Relaxed surfaces of TiBeN2 (Pna21)

Miller indices refer to the conventional cell with roughly a = 5.2 Å, b = 6.1 Å, c = 4.9 Å. A slab's termination, or an adsorbate's site, needn't be the most stable one. Unless it was free, the lattice is the bulk crystal's, which may come from another functional.

A (001) slab (12 Be, 24 N and 12 Ti atoms), relaxed in r2SCAN with the first 20 atoms held:
48
Lattice="5.4324 0 0 0 6.1915 0 0 0 28.46" pbc="T T F"
Ti 0.527 0.78 11.832
Ti 3.243 2.316 11.832
Be 0.417 3.864 11.937
Be 3.133 5.423 11.937
N 0.347 3.786 13.656
N 3.063 5.501 13.656
N 0.506 0.824 13.791
N 3.223 2.271 13.791
Ti 2.19 3.876 14.125
Ti 4.906 5.411 14.125
Be 2.3 0.768 14.23
Be 5.016 2.327 14.23
N 2.37 0.69 15.949
N 5.086 2.406 15.949
N 2.21 3.92 16.084
N 4.926 5.367 16.084
Ti 0.527 0.78 16.419
Ti 3.243 2.316 16.419
Be 0.417 3.864 16.523
Be 3.133 5.423 16.523
Be 1.302 5.707 8.545
N 0.463 4.261 8.863
N 2.849 5.541 9.02
N 0.476 0.774 9.29
N 3.236 2.289 9.499
Ti 2.178 3.815 9.616
Ti 4.724 5.491 9.59
Be 2.33 0.898 9.738
Be 4.885 2.119 9.673
N 2.366 0.678 11.45
N 5.134 2.417 11.362
N 2.18 3.935 11.587
N 4.877 5.358 11.559
N 0.29 3.744 18.2
N 3.019 5.556 18.195
N 0.51 0.852 18.487
N 3.256 2.271 18.479
Ti 2.138 3.937 18.597
Ti 4.848 5.365 18.645
Be 5.022 2.335 18.789
Be 2.346 0.734 18.85
N 2.095 3.827 20.439
N 5.114 5.311 20.474
N 2.361 0.749 20.62
Ti 0.544 0.759 20.577
Ti 3.195 2.365 20.573
Be 0.459 3.867 20.608
N 5.084 2.439 20.659

A (001) slab (12 Be, 24 N and 12 Ti atoms), relaxed in r2SCAN with the first 16 atoms held:
48
Lattice="5.4324 0 0 0 6.1915 0 0 0 26.7408" pbc="T T F"
N 2.37 0.69 11.937
N 5.086 2.406 11.937
N 2.21 3.92 12.071
N 4.926 5.367 12.071
Ti 0.527 0.78 12.406
Ti 3.243 2.316 12.406
Be 0.417 3.864 12.511
Be 3.133 5.423 12.511
N 0.347 3.786 14.23
N 3.063 5.501 14.23
N 0.506 0.824 14.365
N 3.223 2.271 14.365
Ti 2.19 3.876 14.699
Ti 4.906 5.411 14.699
Be 2.3 0.768 14.804
Be 5.016 2.327 14.804
N 2.424 0.679 7.421
N 5.14 2.417 7.421
Ti 0.572 0.779 7.811
Ti 3.289 2.317 7.811
Be 0.466 3.874 7.884
N 2.238 3.932 7.863
Be 3.182 5.413 7.884
N 4.954 5.355 7.863
N 0.553 0.871 9.82
N 3.27 2.225 9.82
N 0.324 3.743 9.782
N 3.04 5.544 9.782
Ti 2.211 3.84 9.946
Ti 4.927 5.448 9.946
Be 2.277 0.813 10.175
Be 4.994 2.283 10.175
N 2.426 0.631 16.545
N 5.142 2.465 16.545
Ti 0.564 0.797 16.713
Ti 3.28 2.299 16.713
N 2.164 3.973 16.787
N 4.88 5.314 16.787
Be 0.418 3.881 17.05
Be 3.134 5.406 17.05
Be 2.279 0.83 18.827
N 0.575 0.899 18.775
N 3.291 2.197 18.775
Be 4.995 2.266 18.827
Ti 2.244 3.81 18.788
Ti 4.96 5.477 18.788
N 0.348 3.763 18.948
N 3.065 5.524 18.948
